Relaxed surfaces of TlRh (Pm-3m)

Miller indices refer to the conventional cell with roughly a = 3.3 Å. A slab's termination, or an adsorbate's site, needn't be the most stable one. Unless it was free, the lattice is the bulk crystal's, which may come from another functional.

A (110) slab (4 Rh and 4 Tl atoms), relaxed in RPBE:
8
Lattice="3.3526 0 0 0 4.7412 0 0 0 21.5118" pbc="T T F"
Tl 0 0 6.939
Rh 1.676 2.371 7.387
Rh 1.676 0 9.649
Tl 0 2.371 9.577
Tl 0 0 11.935
Rh 1.676 2.371 11.863
Rh 1.676 0 14.125
Tl 0 2.371 14.572

A (110) slab with OH added as an adsorbate (1 H, 1 O, 8 Rh and 8 Tl atoms), relaxed in RPBE with the first 8 atoms held:
18
Lattice="3.3526 4.7412 0 -3.3526 4.7412 0 0 0 21.5118" pbc="T T F"
Tl 0 0 5.689
Tl 0 4.741 5.689
Rh -1.676 2.371 6.137
Rh 1.676 2.371 6.137
Tl 0 2.371 8.327
Tl 0 7.112 8.327
Rh -1.676 4.741 8.399
Rh 1.676 4.741 8.399
Rh -1.657 2.371 10.61
Rh -1.686 7.089 10.609
Tl -0.016 4.764 10.698
Tl 0.007 9.446 10.685
Rh 1.694 4.76 12.842
Rh -1.733 4.889 12.952
Tl -0.023 2.44 13.181
Tl -0.007 7.088 13.436
O -2.015 3.925 14.867
H -2.605 4.493 15.392
